Relaxed point defects in In2ThSe3 (P21/m)

Each is one defect in a periodic cell, named by the atoms that it adds and removes. Nearby atoms may have rearranged, and its site needn't be the most stable one. Unless it was free, the lattice is the bulk crystal's, which may come from another functional.

Se in place of one In atom (In15Se25Th8, charge +3, atomic moments summing to 1.3 μB), relaxed in r2SCAN+rVV10:
48
Lattice="8.2495 -8.5308 -0.0385 -8.2495 -8.5308 0.0385 -7.5279 0 -10.7992" pbc="T T T"
Se -9.683 -11.688 -10.572
Se -1.707 -7.571 -10.601
Se -9.972 -7.363 -10.571
Se -10.241 -3.236 -10.473
In 0.811 -7.706 -9.064
In -7.429 -3.064 -9.099
In -7.123 -7.205 -9.027
Th -2.731 -5.284 -8.971
Th -3.064 -9.58 -8.884
Th -10.984 -9.558 -8.839
Th -11.2 -5.472 -8.727
In -7.15 -11.846 -8.29
Se -4.832 -16.188 -7.866
Se -4.588 -11.8 -7.472
Se -8.273 -9.683 -7.514
Se -0.162 -5.409 -7.459
Se -8.626 -5.068 -7.469
Se -0.633 -9.49 -7.363
Se -4.069 -7.322 -7.406
Se -3.889 -3.21 -7.368
Se -10.888 -7.561 -6.665
In -1.668 -11.789 -5.544
In 2.329 -9.745 -5.37
In -1.681 -7.39 -5.397
In -5.977 -5.326 -5.382
In -5.878 -9.474 -5.152
In -1.675 -3.06 -5.247
In -5.713 -13.923 -4.961
Se -3.272 -13.946 -3.455
Se -6.712 -11.771 -3.5
Se 1.314 -7.377 -3.501
Se 0.969 -11.776 -3.377
Se -3.28 -9.452 -3.382
Se -7.098 -7.573 -3.387
Se -3.493 -1.201 -3.367
Se -3.516 -5.277 -3.331
In -0.151 -14.01 -1.983
Th -4.277 -11.716 -1.865
In -0.3 -9.461 -1.857
Th 3.75 -7.52 -1.908
Th 3.452 -11.753 -1.805
Th -4.632 -7.427 -1.782
In -0.126 -5.215 -1.747
In -0.119 -1.261 -1.734
Se -5.556 -9.711 -0.192
Se 2.384 -9.497 -0.177
Se 2.717 -5.279 -0.227
Se 2.316 -13.888 -0.105

Se in place of one In atom (In15Se25Th8, charge +1), loosely relaxed in r2SCAN+rVV10:
48
Lattice="8.2495 -8.5308 -0.0385 -8.2495 -8.5308 0.0385 -7.5279 0 -10.7992" pbc="T T T"
Se -1.769 -7.456 -10.758
Se -9.982 -11.739 -10.655
Se -10.005 -3.164 -10.659
Se -9.98 -7.451 -10.617
Th -2.959 -9.548 -9.082
Th -2.944 -5.356 -9.08
In -7.155 -11.729 -9.026
In -7.167 -3.148 -9.029
Th -11.115 -9.604 -8.92
In -7.287 -7.441 -8.94
Th -11.121 -5.303 -8.925
Se 0.793 -7.43 -7.806
Se -4.086 -7.451 -7.483
Se -4.022 -11.659 -7.443
Se -8.706 -9.647 -7.404
Se -0.542 -9.403 -7.351
Se -0.525 -5.455 -7.351
Se -8.718 -5.214 -7.404
Se -4.011 -3.261 -7.449
Se -12.162 -7.457 -7.335
In -9.777 -7.427 -5.495
In -5.894 -13.916 -5.406
In -1.638 -11.752 -5.427
In 2.329 -9.604 -5.445
In -1.624 -3.105 -5.38
In -5.921 -9.586 -5.333
In -5.937 -5.398 -5.331
In -1.859 -7.439 -5.248
Se -3.419 -13.834 -3.497
Se 1.208 -11.764 -3.465
Se 1.224 -7.488 -3.516
Se -3.452 -1.112 -3.509
Se -7.016 -11.753 -3.429
Se -3.448 -9.569 -3.411
Se -3.471 -5.374 -3.415
Se -7.032 -7.5 -3.337
Th 3.649 -7.475 -2.022
Th 3.604 -11.754 -1.948
Th -4.623 -11.726 -1.906
In -0.261 -9.599 -1.924
In -0.243 -5.35 -1.918
In -0.24 -13.89 -1.815
Th -4.662 -7.48 -1.804
In -0.225 -1.089 -1.812
Se 2.434 -9.588 -0.279
Se 2.455 -5.362 -0.281
Se 2.466 -13.846 -0.18
Se -5.777 -9.647 -0.141

Th in place of one Se atom (In16Se23Th9, charge +2), loosely relaxed in r2SCAN+rVV10:
48
Lattice="8.2495 -8.5308 -0.0385 -8.2495 -8.5308 0.0385 -7.5279 0 -10.7992" pbc="T T T"
Se -10.093 -3.224 -10.667
Se -9.994 -11.463 -10.607
Se -1.727 -7.389 -10.608
Th -8.972 -8.201 -9.788
In -6.043 -7.384 -9.095
In -7.233 -3.167 -9.113
In -7.2 -15.968 -8.966
Th -2.786 -9.615 -8.967
Th -11.378 -5.389 -8.967
Th -2.76 -5.142 -8.979
In -7.275 -11.599 -8.86
Th -11.517 -9.389 -8.916
Se -8.681 -5.734 -8.152
Se -4.304 -3.198 -7.519
Se -3.987 -11.685 -7.401
Se -4.008 -7.365 -7.389
Se -0.399 -5.246 -7.424
Se -4.441 -15.798 -7.26
Se -9.058 -9.555 -7.293
Se -0.482 -9.616 -7.341
In -9.877 -7.2 -5.68
In -1.607 -11.849 -5.532
In 2.32 -9.671 -5.406
In -1.454 -7.397 -5.433
In -1.835 -3.231 -5.407
In -5.916 -13.653 -5.321
In -6.113 -5.328 -5.299
In -6.233 -9.854 -5.183
Se -3.608 -9.713 -3.548
Se 1.35 -7.418 -3.49
Se -3.678 -5.31 -3.515
Se -7.086 -7.537 -3.423
Se -3.451 -1.127 -3.433
Se -3.424 -13.745 -3.34
Se 0.974 -11.559 -3.218
Se 0.942 -3.413 -3.064
Th 3.782 -7.452 -1.956
Th 3.526 -11.738 -1.895
In -0.125 -9.357 -1.948
Th -4.666 -7.527 -1.943
In -0.38 -13.906 -1.816
Th -4.713 -11.707 -1.802
In -0.446 -1.072 -1.799
In -0.203 -5.648 -1.655
Se 2.379 -13.944 -0.284
Se -5.998 -9.559 -0.267
Se 2.531 -9.504 -0.202
Se 2.496 -5.405 -0.117

Th in place of one Se atom (In16Se23Th9, charge +4), loosely relaxed in r2SCAN+rVV10:
48
Lattice="8.2495 -8.5308 -0.0385 -8.2495 -8.5308 0.0385 -7.5279 0 -10.7992" pbc="T T T"
Se -10.109 -11.782 -10.662
Se -9.977 -7.334 -10.648
Se -10.027 -3.091 -10.472
Se -1.725 -7.382 -10.446
In -7.367 -11.565 -9.319
Th -11.112 -9.529 -9.045
In -7.308 -7.337 -8.957
In -7.258 -3.208 -9.037
Th -11.233 -5.313 -8.912
Th -3.029 -5.211 -8.872
In -7.192 -15.702 -8.816
Th -2.86 -9.518 -8.723
Se -8.646 -9.521 -7.594
Se -8.816 -5.284 -7.385
Se -0.592 -5.053 -7.353
Se -4.094 -11.767 -7.286
Se -12.29 -7.511 -7.304
Se -4.104 -2.966 -7.323
Se -0.386 -9.479 -7.248
Se -4 -7.333 -7.138
In -1.899 -12.186 -5.565
In 2.822 -9.449 -5.634
In -5.997 -9.716 -5.512
In -9.735 -7.575 -5.481
In -1.722 -6.721 -5.5
In -1.511 -2.857 -5.452
In -6.004 -5.216 -5.322
In 1.947 -5.901 -4.9
Th -0.384 -9.539 -4.372
Se -3.514 -13.913 -3.564
Se -7.026 -11.979 -3.517
Se 4.744 -9.543 -3.477
Se -6.888 -7.484 -3.498
Se -3.431 -5.17 -3.52
Se -3.153 -9.647 -3.403
Se 1.095 -11.608 -3.107
In -8.396 -9.638 -1.954
Th -4.51 -7.413 -1.98
Th -4.655 -11.775 -1.944
In -0.219 -14.036 -1.809
Th 3.693 -11.681 -1.824
Th 3.88 -7.429 -1.768
In -0.26 -5.525 -1.8
In -0.014 -9.258 -0.986
Se 2.515 -13.904 -0.296
Se -5.731 -9.554 -0.318
Se 2.489 -5.359 -0.264
Se 2.694 -9.492 -0.067

Th in place of one Se atom (In16Se23Th9, charge -2), loosely relaxed in r2SCAN+rVV10:
48
Lattice="8.2495 -8.5308 -0.0385 -8.2495 -8.5308 0.0385 -7.5279 0 -10.7992" pbc="T T T"
Th -9.467 -7.485 -10.787
Se -9.947 -11.703 -10.749
Se -9.952 -3.102 -10.658
Se -1.71 -7.488 -10.623
Th -11.146 -9.407 -9.099
Th -11.028 -5.565 -9.148
In -7.115 -15.985 -9.005
Th -2.804 -5.25 -9.02
In -7.204 -3.329 -8.991
In -7.392 -11.434 -8.861
Th -2.867 -9.628 -8.884
In -7.239 -7.973 -8.325
Se -0.372 -5.248 -7.55
Se -4.138 -3.112 -7.632
Se -3.889 -11.946 -7.507
Se -4.21 -15.977 -7.428
Se -0.429 -9.619 -7.438
Se -8.655 -5.455 -7.412
Se -3.817 -7.354 -7.337
Se -9.122 -9.741 -7.018
In -1.541 -11.834 -5.572
In -5.807 -13.77 -5.475
In -6.113 -9.543 -5.478
In -10.024 -7.37 -5.496
In -1.498 -7.421 -5.522
In -1.863 -3.411 -5.476
In 2.399 -9.656 -5.402
In -5.853 -5.328 -5.305
Se -7.143 -11.748 -3.45
Se -3.553 -9.552 -3.501
Se -6.915 -7.421 -3.454
Se -3.492 -13.805 -3.406
Se 4.765 -9.663 -3.435
Se 1.336 -7.458 -3.442
Se -3.495 -5.297 -3.296
Se 1.106 -11.599 -3.244
In -0.269 -13.914 -1.87
Th -4.664 -11.631 -1.916
In -8.527 -9.543 -1.932
In -0.001 -9.47 -1.861
Th 3.728 -7.456 -1.889
In -0.069 -5.333 -1.859
Th 3.598 -11.755 -1.788
Th -4.591 -7.477 -1.646
Se -5.965 -9.667 -0.158
Se 2.511 -9.518 -0.16
Se 2.511 -5.329 -0.219
Se 2.308 -13.811 -0.129

Th in place of one Se atom (In16Se23Th9, charge -4), loosely relaxed in r2SCAN+rVV10:
48
Lattice="8.2495 -8.5308 -0.0385 -8.2495 -8.5308 0.0385 -7.5279 0 -10.7992" pbc="T T T"
Se -10.008 -11.786 -10.758
Th -9.51 -7.379 -10.768
Se -1.696 -7.467 -10.671
Se -9.878 -3.237 -10.576
Th -11.053 -9.343 -9.193
In -7.238 -11.485 -9.079
In -7.167 -16 -9.017
Th -2.83 -5.271 -9.013
Th -2.782 -9.663 -8.939
Th -11.281 -5.447 -8.94
In -7.337 -3.496 -8.775
In -7.375 -7.327 -8.154
Se -4.027 -3.032 -7.647
Se -4.147 -11.696 -7.46
Se -0.326 -9.63 -7.454
Se -0.403 -5.263 -7.522
Se -4.215 -16.052 -7.367
Se -3.711 -7.457 -7.355
Se -8.913 -9.71 -7.271
Se -9.084 -5.16 -7.019
In -6.225 -9.153 -5.721
In -1.412 -7.448 -5.563
In -1.787 -3.254 -5.581
In 2.457 -9.691 -5.376
In -10.043 -7.472 -5.445
In -5.913 -13.844 -5.317
In -5.69 -5.497 -5.343
In -1.672 -11.437 -5.122
Se 1.514 -11.89 -3.583
Se -3.975 -9.624 -3.606
Se -3.542 -13.853 -3.405
Se 4.823 -9.641 -3.388
Se 1.309 -7.499 -3.435
Se -6.941 -7.378 -3.309
Se 0.977 -3.396 -3.28
Se -3.184 -5.436 -3.209
In -1.301 -9.78 -2.145
In -0.183 -13.675 -2.013
Th 3.73 -11.847 -1.85
In -8.493 -9.47 -1.877
In -0.059 -5.505 -1.856
Th -4.747 -11.729 -1.846
Th 3.633 -7.52 -1.843
Th -4.533 -7.514 -1.602
Se 2.298 -13.799 -0.175
Se 2.589 -9.67 -0.157
Se 2.463 -5.4 -0.15
Se -5.961 -9.691 -0.117

Th in place of one Se atom (In16Se23Th9, charge +3, atomic moments summing to 0.5 μB), loosely relaxed in r2SCAN+rVV10:
48
Lattice="8.2495 -8.5308 -0.0385 -8.2495 -8.5308 0.0385 -7.5279 0 -10.7992" pbc="T T T"
Se -10.115 -11.81 -10.674
Se -9.967 -7.318 -10.664
Se -1.758 -7.349 -10.489
Se -10.003 -3.099 -10.476
In -7.374 -11.522 -9.318
Th -11.081 -9.533 -9.055
In -7.298 -7.433 -9.008
In -7.253 -3.19 -9.008
Th -11.214 -5.307 -8.905
Th -3.053 -5.218 -8.877
In -7.223 -15.654 -8.787
Th -2.828 -9.505 -8.752
Se -8.667 -9.533 -7.528
Se -8.788 -5.294 -7.4
Se -4.032 -11.744 -7.279
Se -12.267 -7.52 -7.323
Se -0.635 -5.049 -7.34
Se -4.098 -2.954 -7.337
Se -0.415 -9.429 -7.195
Se -4.004 -7.348 -7.149
In -1.813 -12.142 -5.564
In 2.806 -9.451 -5.61
In -5.961 -9.721 -5.5
In -9.747 -7.543 -5.469
In -1.741 -6.737 -5.494
In -1.536 -2.882 -5.428
In -6.007 -5.212 -5.323
In 2.024 -5.86 -5
Th -0.349 -9.474 -4.264
Se -3.512 -13.921 -3.523
Se -7.021 -11.95 -3.527
Se -3.212 -9.671 -3.458
Se 4.753 -9.531 -3.457
Se -6.88 -7.486 -3.496
Se -3.467 -5.158 -3.536
Se 1.132 -11.634 -3.14
Th -4.486 -7.426 -2
Th -4.669 -11.768 -1.946
In -8.384 -9.633 -1.942
In -0.186 -5.625 -1.929
In -0.203 -14.034 -1.803
Th 3.695 -11.678 -1.814
Th 3.771 -7.445 -1.778
In -0.17 -9.349 -0.897
Se 2.536 -13.919 -0.295
Se -5.716 -9.542 -0.31
Se 2.435 -5.332 -0.245
Se 2.691 -9.519 -0.057

Th in place of one Se atom (In16Se23Th9, charge +5, atomic moments summing to 0.4 μB), loosely relaxed in r2SCAN+rVV10:
48
Lattice="8.2495 -8.5308 -0.0385 -8.2495 -8.5308 0.0385 -7.5279 0 -10.7992" pbc="T T T"
Se -10.047 -11.723 -10.661
Se -9.984 -7.341 -10.639
Se -10.019 -3.114 -10.485
Se -1.672 -7.393 -10.423
In -7.328 -11.632 -9.137
Th -11.135 -9.522 -9.017
In -7.245 -3.24 -8.975
In -7.138 -15.777 -8.868
In -7.331 -7.319 -8.949
Th -11.24 -5.322 -8.91
Th -2.976 -5.194 -8.888
Th -2.876 -9.533 -8.745
Se -8.662 -9.504 -7.579
Se -0.535 -5.091 -7.365
Se -4.151 -11.771 -7.311
Se -0.395 -9.503 -7.289
Se -12.33 -7.501 -7.292
Se -8.847 -5.302 -7.331
Se -4.083 -2.992 -7.311
Se -3.984 -7.317 -7.173
In -1.969 -12.208 -5.585
In 2.799 -9.464 -5.649
In -5.999 -9.655 -5.491
In -1.721 -6.77 -5.533
In -9.742 -7.589 -5.44
In -1.503 -2.868 -5.435
In -5.98 -5.207 -5.331
In 1.97 -5.826 -4.932
Th -0.431 -9.611 -4.429
Se -3.509 -13.878 -3.599
Se -7.038 -11.929 -3.457
Se 4.715 -9.558 -3.513
Se -6.898 -7.453 -3.5
Se -3.396 -5.181 -3.492
Se -3.169 -9.617 -3.412
Se 1.075 -11.602 -3.103
Th -4.536 -7.405 -1.963
Th -4.634 -11.751 -1.931
In -8.397 -9.589 -1.941
In -0.297 -5.51 -1.895
In -0.226 -14.02 -1.809
Th 3.684 -11.68 -1.829
Th 4.001 -7.418 -1.766
In -0.093 -9.287 -0.995
Se 2.495 -13.891 -0.281
Se -5.747 -9.557 -0.302
Se 2.544 -5.386 -0.295
Se 2.686 -9.454 -0.116

Th in place of one Se atom (In16Se23Th9, charge -1, atomic moments summing to 0.6 μB), loosely relaxed in r2SCAN+rVV10:
48
Lattice="8.2495 -8.5308 -0.0385 -8.2495 -8.5308 0.0385 -7.5279 0 -10.7992" pbc="T T T"
Se -9.933 -11.744 -10.713
Se -9.991 -3.093 -10.674
Se -1.72 -7.465 -10.571
Th -11.159 -5.523 -9.192
Th -11.071 -9.351 -9.148
In -7.237 -3.225 -9.014
In -7.142 -15.998 -8.934
Th -2.894 -9.625 -8.876
Th -2.834 -5.244 -8.947
In -7.321 -11.589 -8.841
In -7.097 -7.971 -8.623
Se -8.645 -5.536 -7.721
Se -4.047 -2.992 -7.618
Se -3.936 -11.941 -7.5
Se -4.175 -15.978 -7.426
Se -0.499 -9.636 -7.368
Se -0.439 -5.273 -7.436
Se -3.933 -7.376 -7.297
Se -8.952 -9.624 -7.146
In -1.477 -12.002 -5.678
In -9.914 -7.312 -5.6
In 2.441 -9.676 -5.47
In -1.573 -7.431 -5.451
In -1.798 -3.215 -5.471
In -5.813 -13.79 -5.427
In -5.918 -9.613 -5.339
In -5.858 -5.31 -5.264
Se -6.907 -7.464 -3.487
Se 1.362 -7.466 -3.457
Se -3.51 -13.79 -3.38
Se 4.784 -9.65 -3.441
Se -3.545 -9.604 -3.422
Se -3.515 -5.294 -3.34
Se -7.202 -11.877 -3.241
Se 1.042 -11.525 -3.234
In -0.344 -13.882 -1.938
In -8.572 -9.539 -1.863
Th 3.762 -7.456 -1.888
In 0.015 -5.473 -1.863
Th -4.673 -11.676 -1.821
Th 3.566 -11.744 -1.829
In -0.016 -9.409 -1.818
Th -4.637 -7.459 -1.652
Se 2.208 -13.78 -0.178
Se 2.513 -9.52 -0.177
Se 2.478 -5.386 -0.159
Se -5.944 -9.647 -0.127
Th -2.022 -7.406 0.002

Th in place of one Se atom (In16Se23Th9, charge -3, atomic moments summing to 0.6 μB), loosely relaxed in r2SCAN+rVV10:
48
Lattice="8.2495 -8.5308 -0.0385 -8.2495 -8.5308 0.0385 -7.5279 0 -10.7992" pbc="T T T"
Se -1.688 -7.464 -10.665
Th -9.403 -7.358 -10.686
Se -9.914 -3.202 -10.572
Th -11.024 -9.355 -9.168
In -7.147 -16.025 -8.969
In -7.272 -11.522 -9.014
Th -2.805 -5.257 -9.024
Th -2.803 -9.634 -8.912
Th -11.327 -5.422 -8.938
In -7.31 -3.4 -8.83
In -7.239 -7.517 -8.148
Se -4.036 -3.049 -7.664
Se -0.399 -5.264 -7.508
Se -4.226 -16.061 -7.367
Se -4.093 -11.675 -7.383
Se -0.37 -9.643 -7.381
Se -3.713 -7.408 -7.353
Se -8.938 -9.705 -7.191
Se -8.986 -5.275 -7.217
In -6.202 -9.274 -5.629
In -1.825 -3.266 -5.569
In -1.43 -7.434 -5.543
In 2.46 -9.677 -5.383
In -10.07 -7.451 -5.445
In -5.914 -13.853 -5.316
In -5.642 -5.405 -5.256
In -1.536 -11.6 -5.211
Se -3.945 -9.66 -3.593
Se 1.478 -11.859 -3.55
Se -3.569 -13.854 -3.388
Se 4.824 -9.643 -3.367
Se 1.307 -7.487 -3.441
Se -6.949 -7.409 -3.36
Se -7.291 -11.894 -3.294
Se -3.26 -5.377 -3.255
In -1.348 -9.598 -2.302
In -0.202 -13.74 -2.055
In -8.527 -9.476 -1.864
In -0.067 -5.479 -1.913
Th -4.794 -11.75 -1.84
Th 3.681 -11.821 -1.814
Th 3.621 -7.51 -1.837
Th -4.539 -7.494 -1.652
Se 2.259 -13.837 -0.188
Se -5.93 -9.657 -0.131
Se 2.553 -9.636 -0.126
Se 2.439 -5.405 -0.129
Se -2.459 -11.759 -0.012

Th in place of one In atom (In15Se24Th9, charge +3), relaxed in r2SCAN+rVV10:
48
Lattice="8.2495 -8.5308 -0.0385 -8.2495 -8.5308 0.0385 -7.5279 0 -10.7992" pbc="T T T"
Se -1.657 -7.46 -10.719
Se -9.955 -11.626 -10.564
Se -10.201 -7.461 -10.622
Se -9.97 -3.272 -10.58
Th -2.843 -9.583 -8.996
In 0.934 -7.469 -9.047
Th -2.836 -5.332 -8.999
In -7.166 -11.67 -8.919
Th -11.24 -9.617 -8.901
Th -11.208 -5.301 -8.891
In -7.171 -3.247 -8.885
In -7.326 -7.449 -8.813
Se -0.43 -9.608 -7.48
Se -4.034 -7.458 -7.466
Se -0.417 -5.304 -7.501
Se -4.046 -11.673 -7.383
Se -4.034 -3.257 -7.372
Se -8.946 -9.446 -7.078
Se -12.211 -7.465 -7.149
Se -8.953 -5.45 -7.027
In 2.288 -9.602 -5.458
In -1.651 -7.438 -5.484
In -5.975 -13.913 -5.429
In -1.638 -11.485 -5.42
In -5.904 -9.652 -5.412
In -5.896 -5.319 -5.41
In -1.6 -3.425 -5.431
Th -9.967 -7.472 -5.221
Se -3.249 -14.02 -3.578
Se -3.226 -0.947 -3.551
Se 1.344 -11.728 -3.47
Se -7.473 -7.472 -3.488
Se 1.297 -7.494 -3.454
Se -6.865 -11.793 -3.434
Se -3.583 -9.432 -3.413
Se -3.575 -5.481 -3.4
Th 3.731 -11.75 -1.966
Th -4.474 -11.725 -1.941
In -0.161 -9.583 -1.901
Th 3.656 -7.48 -1.891
In -0.149 -5.37 -1.904
In -0.306 -13.624 -1.783
Th -4.895 -7.468 -1.82
In -0.306 -1.342 -1.816
Se 2.54 -9.638 -0.278
Se 2.566 -5.305 -0.292
Se 2.433 -13.73 -0.183
Se -5.827 -9.758 -0.177

In in place of one Se atom (In17Se23Th8, charge +1), relaxed in r2SCAN+rVV10:
48
Lattice="8.2495 -8.5308 -0.0385 -8.2495 -8.5308 0.0385 -7.5279 0 -10.7992" pbc="T T T"
Se -1.875 -7.468 -10.735
Se -10.019 -11.689 -10.595
Se -9.985 -7.437 -10.553
Se -10.037 -3.178 -10.554
In -7.116 -15.979 -9.175
In -7.246 -11.571 -9.081
In -7.205 -3.349 -8.991
Th -11.203 -9.575 -8.876
Th -2.905 -9.579 -8.933
In -7.428 -7.431 -8.864
Th -11.216 -5.307 -8.864
Th -2.843 -5.301 -8.946
Se -0.394 -9.542 -7.556
Se -0.339 -5.292 -7.542
Se -4.2 -15.987 -7.406
Se -4.121 -11.674 -7.367
Se -8.803 -9.578 -7.359
Se -4.048 -3.23 -7.369
Se -8.836 -5.296 -7.325
Se -3.694 -7.424 -7.113
In -1.182 -7.412 -5.902
In -1.636 -11.646 -5.495
In -1.616 -3.205 -5.482
In -9.946 -7.461 -5.424
In -5.821 -9.543 -5.339
In -5.875 -5.409 -5.32
In 2.175 -9.743 -5.167
In -5.947 -13.919 -5.024
In 0.596 -7.537 -3.611
Se -6.951 -11.722 -3.48
Se 4.672 -9.565 -3.469
Se -3.458 -13.903 -3.356
Se 1.217 -11.852 -3.412
Se -3.389 -9.602 -3.381
Se -6.999 -7.499 -3.354
Se -3.466 -5.327 -3.428
Th 3.659 -11.74 -1.891
Th -4.576 -7.468 -1.862
Th 3.493 -7.472 -1.89
In -0.102 -5.108 -1.865
In -0.232 -13.966 -1.793
Th -4.589 -11.722 -1.849
In -0.199 -9.892 -1.837
In -8.486 -9.602 -1.843
Se 2.466 -13.871 -0.203
Se -5.812 -9.607 -0.168
Se 2.463 -9.617 -0.174
Se 2.463 -5.309 -0.159

In in place of one Se atom (In17Se23Th8, charge +3), loosely relaxed in r2SCAN+rVV10:
48
Lattice="8.2495 -8.5308 -0.0385 -8.2495 -8.5308 0.0385 -7.5279 0 -10.7992" pbc="T T T"
Se -10.002 -11.703 -10.625
Se -1.726 -7.457 -10.577
Se -9.935 -7.434 -10.608
Se -10.003 -3.222 -10.634
In -7.058 -15.995 -9.094
In -7.173 -11.595 -9.029
In -7.225 -3.332 -9.013
Th -11.157 -9.569 -8.897
Th -2.858 -9.633 -8.877
Th -11.189 -5.34 -8.89
Th -2.895 -5.27 -8.876
In -7.328 -7.42 -8.848
Se -0.366 -9.619 -7.491
Se -0.389 -5.262 -7.508
Se -4.143 -15.997 -7.387
Se -4.209 -11.762 -7.39
Se -8.758 -9.57 -7.388
Se -8.815 -5.294 -7.346
Se -4.106 -3.126 -7.309
Se -3.745 -7.463 -7.116
In -1.254 -7.413 -5.964
In -1.646 -11.726 -5.436
In -9.849 -7.468 -5.43
In -1.552 -3.134 -5.446
In 2.443 -9.704 -5.347
In -5.879 -9.626 -5.317
In -5.945 -5.351 -5.315
In -5.79 -13.847 -5.245
In 0.745 -7.512 -3.81
Se 1.148 -11.644 -3.453
Se 4.699 -9.605 -3.452
Se -3.503 -13.885 -3.421
Se -7.034 -11.87 -3.431
Se -6.972 -7.499 -3.412
Se -3.426 -5.276 -3.371
Se -3.35 -9.652 -3.321
In -0.227 -13.931 -1.897
Th 3.531 -11.714 -1.868
In -8.454 -9.594 -1.886
Th -4.596 -7.472 -1.87
Th -4.671 -11.767 -1.834
Th 3.766 -7.473 -1.77
In -0.743 -5.203 -1.821
In -0.606 -9.734 -1.731
Se 2.436 -13.902 -0.195
Se -5.8 -9.594 -0.158
Se 2.511 -5.411 -0.154
Se 2.509 -9.536 -0.125

In in place of one Se atom (In17Se23Th8, charge -1), loosely relaxed in r2SCAN+rVV10:
48
Lattice="8.2495 -8.5308 -0.0385 -8.2495 -8.5308 0.0385 -7.5279 0 -10.7992" pbc="T T T"
Se -1.867 -7.461 -10.759
Se -10.078 -11.705 -10.603
Se -10.055 -7.441 -10.576
Se -10.105 -3.163 -10.568
In -7.329 -11.561 -9.258
In -7.232 -15.991 -9.197
Th -2.945 -9.538 -8.958
In -7.464 -7.423 -8.976
In -7.197 -3.379 -9.04
Th -11.226 -9.601 -8.89
Th -11.246 -5.288 -8.885
Th -2.808 -5.337 -8.943
Se -0.453 -9.545 -7.569
Se -0.313 -5.315 -7.531
Se -4.183 -15.992 -7.41
Se -4.068 -11.65 -7.388
Se -8.793 -9.567 -7.426
Se -8.851 -5.316 -7.369
Se -3.952 -3.252 -7.36
Se -3.72 -7.409 -7.118
In -1.148 -7.464 -5.802
In -1.613 -11.629 -5.52
In -1.549 -3.219 -5.497
In -9.964 -7.471 -5.446
In 2.21 -9.728 -5.275
In -5.908 -9.625 -5.276
In -5.932 -5.314 -5.285
In -5.845 -13.895 -5.208
In 0.758 -7.507 -3.621
Se 4.666 -9.602 -3.48
Se -7.023 -11.683 -3.351
Se -3.46 -9.609 -3.401
Se -3.496 -5.333 -3.427
Se -3.416 -13.898 -3.333
Se 1.149 -11.892 -3.342
Se -7.057 -7.498 -3.343
Th 3.411 -7.472 -1.951
Th -4.629 -11.74 -1.86
Th 3.596 -11.744 -1.906
Th -4.628 -7.477 -1.881
In -0.305 -13.92 -1.784
In -0.248 -1.129 -1.815
In -0.191 -9.707 -1.682
In -0.083 -5.265 -1.648
Se 2.436 -13.891 -0.201
Se -5.833 -9.616 -0.161
Se 2.447 -9.598 -0.174
Se 2.497 -5.325 -0.119

In in place of one Se atom (In17Se23Th8, charge -3), loosely relaxed in r2SCAN+rVV10:
48
Lattice="8.2495 -8.5308 -0.0385 -8.2495 -8.5308 0.0385 -7.5279 0 -10.7992" pbc="T T T"
Se -1.776 -7.553 -10.694
Se -10.114 -7.463 -10.593
Se -10.038 -11.848 -10.544
Se -10.122 -3.211 -10.541
In -7.278 -11.461 -9.469
In -7.174 -7.339 -9.208
In 0.979 -7.664 -9.135
Th -3.066 -9.586 -8.977
Th -11.128 -9.68 -8.905
Th -11.227 -5.352 -8.853
Th -2.665 -5.515 -8.705
In -7.287 -3.051 -8.623
Se -8.161 -13.736 -7.812
Se -4.532 -7.504 -7.662
Se -8.647 -9.581 -7.526
Se -8.801 -5.34 -7.369
Se -4.056 -11.722 -7.348
Se -0.773 -9.318 -7.346
Se -12.35 -7.566 -7.349
Se -3.801 -3.287 -7.292
In -1.268 -3.402 -5.71
In -1.383 -6.759 -5.62
In -1.63 -11.586 -5.505
In -9.858 -7.569 -5.511
In -5.923 -9.585 -5.288
In -5.987 -5.148 -5.251
In -5.808 -13.941 -5.224
In 2.039 -9.711 -5.167
In 0.773 -7.39 -3.673
Se 4.691 -9.681 -3.477
Se -3.28 -13.924 -3.352
Se -3.471 -9.584 -3.441
Se -3.546 -5.341 -3.378
Se -6.908 -11.698 -3.344
Se -7.095 -7.506 -3.31
Se 1.064 -11.867 -3.185
Th 3.514 -7.477 -1.998
Th -4.517 -11.778 -1.858
Th 3.568 -11.769 -1.869
Th -4.658 -7.498 -1.861
In -0.363 -13.995 -1.676
In -0.203 -9.486 -1.722
In -0.184 -1.263 -1.75
In 0.064 -5.275 -1.592
Se 2.422 -9.554 -0.267
Se -5.741 -9.698 -0.161
Se 2.432 -13.931 -0.142
Se 2.687 -5.349 -0.102

In in place of one Se atom (In17Se23Th8, charge +2, atomic moments summing to 0.5 μB), loosely relaxed in r2SCAN+rVV10:
48
Lattice="8.2495 -8.5308 -0.0385 -8.2495 -8.5308 0.0385 -7.5279 0 -10.7992" pbc="T T T"
Se -1.835 -7.457 -10.695
Se -10.001 -11.703 -10.617
Se -9.939 -7.436 -10.567
Se -9.996 -3.198 -10.593
In -7.054 -15.985 -9.137
In -7.181 -11.581 -9.027
In -7.195 -3.339 -8.972
Th -11.165 -9.572 -8.885
Th -2.872 -9.606 -8.922
Th -11.182 -5.32 -8.871
Th -2.863 -5.285 -8.921
In -7.369 -7.425 -8.836
Se -0.378 -9.576 -7.527
Se -0.363 -5.287 -7.537
Se -4.175 -15.99 -7.402
Se -4.147 -11.706 -7.388
Se -8.777 -9.572 -7.356
Se -4.069 -3.189 -7.356
Se -8.818 -5.295 -7.314
Se -3.723 -7.444 -7.129
In -1.231 -7.41 -5.957
In -1.655 -11.682 -5.483
In -1.6 -3.178 -5.485
In -9.925 -7.463 -5.416
In -5.841 -9.576 -5.333
In -5.877 -5.393 -5.324
In 2.257 -9.732 -5.213
In -5.946 -13.876 -5.094
In 0.607 -7.551 -3.715
Se -3.521 -13.896 -3.38
Se -7.02 -11.751 -3.428
Se 1.192 -11.789 -3.42
Se 4.677 -9.571 -3.446
Se -6.957 -7.495 -3.388
Se -3.417 -5.299 -3.387
Se -3.356 -9.632 -3.348
Th 3.616 -11.733 -1.87
In -0.384 -9.85 -1.855
Th -4.557 -7.471 -1.861
In -0.372 -5.155 -1.937
In -0.223 -13.981 -1.845
Th -4.634 -11.727 -1.833
In -8.483 -9.536 -1.846
Th 3.569 -7.475 -1.832
Se 2.466 -13.891 -0.192
Se -5.798 -9.586 -0.15
Se 2.462 -9.596 -0.142
Se 2.465 -5.341 -0.148
